Relaxed structures: Pm-3m Ti3InN(100) on Fd-3m MgAl2O4(100)

2 cells of Ti3InN(100) on 1 of MgAl2O4(100), with [01-1] along [011]; the film is strained by −3.5% and −3.5% in the plane and +4.6% along its normal. The learned potential PET-MAD placed the film on the substrate, for up to three pairs of terminations. DFT then relaxed up to 6 Å on each side of the interface, with the rest of the substrate held and the rest of the film rigid, and the same atoms of each slab alone.

The interface (18 Al, 6 In, 9 Mg, 6 N, 36 O and 18 Ti atoms), relaxed in r2SCAN+rVV10:
93
Lattice="5.7005 0 0 0 5.7005 0 0 0 44.8" pbc="T T F"
O 1.285 3.203 6.651
O 4.088 4.568 7.2
Al 5.66 3.941 7.285
Mg 2.751 3.095 7.822
O 5.614 1.124 8.896
Al 4.183 5.614 8.934
O 2.785 1.272 9.001
O 0.094 4.374 9.026
Al 1.347 0.054 9.259
O 2.715 4.439 9.271
Mg 0.008 2.702 10.065
O 4.086 0.012 10.944
O 1.56 0.078 11.063
Al 2.87 1.448 11.088
Al 2.835 4.282 11.108
O 1.573 2.844 11.211
O 4.125 2.849 11.188
Mg 5.639 5.698 12.111
O 2.85 1.578 13.002
O 2.85 4.122 13.002
Al 1.425 2.85 13.11
Al 4.275 2.85 13.11
O 0 1.578 13.219
O 0 4.122 13.219
Mg 2.85 0 14.118
O 1.272 2.85 15.017
O 4.429 2.85 15.017
Al 0 1.425 15.126
Al 0 4.275 15.126
O 1.272 0 15.234
O 4.429 0 15.234
Mg 2.85 2.85 16.133
O 0 1.272 17.033
O 0 4.429 17.033
Al 1.425 0 17.141
Al 4.275 0 17.141
O 2.85 1.272 17.249
O 2.85 4.429 17.249
Mg 0 2.85 18.149
O 1.578 0 19.048
O 4.122 0 19.048
Al 2.85 1.425 19.157
Al 2.85 4.275 19.157
O 1.578 2.85 19.265
O 4.122 2.85 19.265
Mg 0 0 20.183
O 2.853 1.58 21.066
O 2.853 4.117 21.061
Al 4.274 2.849 21.164
Al 1.431 2.853 21.185
O 0.009 1.597 21.286
O 0.003 4.106 21.29
Mg 2.914 5.692 22.17
O 1.278 2.852 23.107
O 4.397 2.85 23.121
O 4.509 0.013 23.198
Al 5.653 1.426 23.187
Al 5.635 4.282 23.197
O 1.323 5.691 23.295
Mg 2.846 2.748 24.295
O 0.195 1.406 25.139
Al 1.374 5.685 25.07
O 0.108 4.348 25.161
Ti 5.32 1.628 26.873
Ti 5.618 4.406 26.982
Ti 2.781 4.178 27.138
Ti 2.498 1.303 27.165
N 4.076 0.048 27.372
N 1.213 2.867 27.445
In 1.167 0.006 29.407
Ti 3.99 0.003 29.45
In 4.102 2.863 29.396
Ti 1.273 2.86 29.482
N 4.055 0.015 31.629
Ti 2.584 1.389 31.611
Ti 5.437 1.481 31.579
N 1.206 2.863 31.643
Ti 2.683 4.238 31.617
Ti 5.524 4.333 31.579
In 1.206 0.007 33.782
Ti 4.057 0.005 33.786
Ti 1.207 2.855 33.786
In 4.056 2.857 33.782
N 4.05 0.004 35.893
N 1.2 2.855 35.893
Ti 2.63 1.433 35.999
Ti 5.477 1.43 35.995
Ti 2.627 4.28 35.995
Ti 5.48 4.284 35.999
Ti 4.054 0.009 37.999
Ti 1.204 2.859 37.999
In 1.204 0.008 38.258
In 4.054 2.858 38.258

The strained slab of Pm-3m Ti3InN(100) alone (6 In, 6 N and 18 Ti atoms), relaxed in r2SCAN+rVV10:
30
Lattice="5.7005 0 0 0 5.7005 0 0 0 25.6" pbc="T T F"
N 1.227 2.84 7.222
N 4.077 5.69 7.222
Ti 2.652 1.415 7.446
Ti 5.502 1.415 7.446
Ti 2.651 4.265 7.446
Ti 5.502 4.265 7.446
Ti 1.227 2.84 9.542
In 4.077 2.841 9.545
In 1.227 5.691 9.545
Ti 4.077 5.691 9.542
Ti 2.651 1.416 11.728
Ti 5.501 1.415 11.728
N 1.225 2.841 11.734
Ti 2.651 4.265 11.728
Ti 5.502 4.266 11.728
N 4.076 5.691 11.734
Ti 1.228 2.84 13.908
In 4.077 2.842 13.903
In 1.226 5.692 13.903
Ti 4.078 5.69 13.908
N 1.221 2.839 16.014
N 4.071 5.689 16.014
Ti 2.65 1.418 16.12
Ti 5.498 1.415 16.116
Ti 2.647 4.265 16.116
Ti 5.5 4.268 16.12
Ti 1.225 2.844 18.12
Ti 4.075 5.694 18.12
In 4.075 2.843 18.379
In 1.225 5.693 18.379

The interface (18 Al, 6 In, 9 Mg, 6 N, 36 O and 18 Ti atoms), relaxed in r2SCAN+rVV10:
93
Lattice="5.7005 0 0 0 5.7005 0 0 0 44.8" pbc="T T F"
O 1.285 3.203 6.662
O 4.088 4.568 7.211
Al 5.66 3.941 7.296
Mg 2.751 3.095 7.833
O 5.614 1.124 8.906
Al 4.183 5.614 8.945
O 2.785 1.272 9.012
O 0.094 4.374 9.037
Al 1.347 0.054 9.27
O 2.715 4.439 9.282
Mg 0.008 2.702 10.076
O 4.086 0.012 10.955
O 1.56 0.078 11.074
Al 2.87 1.448 11.099
Al 2.835 4.282 11.119
O 1.573 2.844 11.222
O 4.125 2.849 11.199
Mg 5.639 5.698 12.122
O 2.85 1.578 13.013
O 2.85 4.122 13.013
Al 1.425 2.85 13.121
Al 4.275 2.85 13.121
O 0 1.578 13.229
O 0 4.122 13.229
Mg 2.85 0 14.129
O 1.272 2.85 15.028
O 4.429 2.85 15.028
Al 0 1.425 15.136
Al 0 4.275 15.136
O 1.272 0 15.245
O 4.429 0 15.245
Mg 2.85 2.85 16.144
O 0 1.272 17.044
O 0 4.429 17.044
Al 1.425 0 17.152
Al 4.275 0 17.152
O 2.85 1.272 17.26
O 2.85 4.429 17.26
Mg 0 2.85 18.16
O 1.578 0 19.059
O 4.122 0 19.059
Al 2.85 1.425 19.167
Al 2.85 4.275 19.167
O 1.578 2.85 19.276
O 4.122 2.85 19.276
Mg 5.698 5.653 20.178
O 2.855 1.573 21.075
O 2.852 4.125 21.091
O 0.007 1.575 21.227
Al 1.437 2.849 21.192
Al 4.271 2.857 21.177
O 0.014 4.083 21.319
Mg 2.898 0.008 22.236
Al 5.661 1.349 23.04
O 1.268 2.767 23.111
O 4.416 2.785 23.134
O 4.53 5.67 23.215
Al 5.651 4.225 23.285
O 1.283 0 23.365
Mg 2.844 2.751 24.324
O 0.268 4.218 25.134
Al 1.51 5.571 25.158
O 2.765 1.112 25.306
Ti 0.076 4.081 27.044
In 0.045 1.255 27.124
In 2.964 4.071 27.108
Ti 2.936 1.253 27.183
N 2.936 1.223 29.32
Ti 1.504 2.649 29.294
Ti 4.355 2.663 29.291
N 0.089 4.075 29.252
Ti 1.515 5.49 29.3
Ti 4.368 5.5 29.293
In 0.084 1.226 31.47
Ti 2.936 1.223 31.473
Ti 0.085 4.075 31.454
In 2.938 4.073 31.472
N 2.935 1.222 33.639
N 0.085 4.073 33.639
Ti 1.511 2.65 33.665
Ti 4.361 2.646 33.663
Ti 1.51 5.496 33.663
Ti 4.362 5.5 33.665
In 0.091 1.223 35.829
In 2.942 4.074 35.829
Ti 2.941 1.222 35.851
Ti 0.091 4.072 35.851
Ti 1.516 2.646 37.914
Ti 4.364 2.646 37.913
Ti 1.514 5.497 37.913
Ti 4.366 5.496 37.914
N 2.942 1.221 38.179
N 0.091 4.071 38.179

The strained slab of Pm-3m Ti3InN(100) alone (6 In, 6 N and 18 Ti atoms), relaxed in r2SCAN+rVV10:
30
Lattice="5.7005 0 0 0 5.7005 0 0 0 25.6" pbc="T T F"
In 0.081 1.208 7.252
In 2.932 4.06 7.252
Ti 2.932 1.21 7.428
Ti 0.082 4.059 7.428
N 2.93 1.208 9.525
Ti 1.499 2.627 9.499
Ti 4.348 2.64 9.499
N 0.08 4.059 9.525
Ti 1.513 5.476 9.499
Ti 4.363 5.492 9.499
In 0.081 1.208 11.68
Ti 2.931 1.208 11.675
Ti 0.081 4.058 11.675
In 2.931 4.059 11.679
N 2.929 1.207 13.844
N 0.079 4.057 13.844
Ti 1.506 2.635 13.87
Ti 4.355 2.631 13.868
Ti 1.505 5.481 13.868
Ti 4.356 5.485 13.87
In 0.086 1.208 16.034
In 2.936 4.058 16.034
Ti 2.936 1.206 16.056
Ti 0.085 4.057 16.056
Ti 1.51 2.631 18.119
Ti 4.358 2.631 18.118
Ti 1.508 5.481 18.118
Ti 4.361 5.481 18.119
N 2.936 1.206 18.384
N 0.086 4.056 18.384
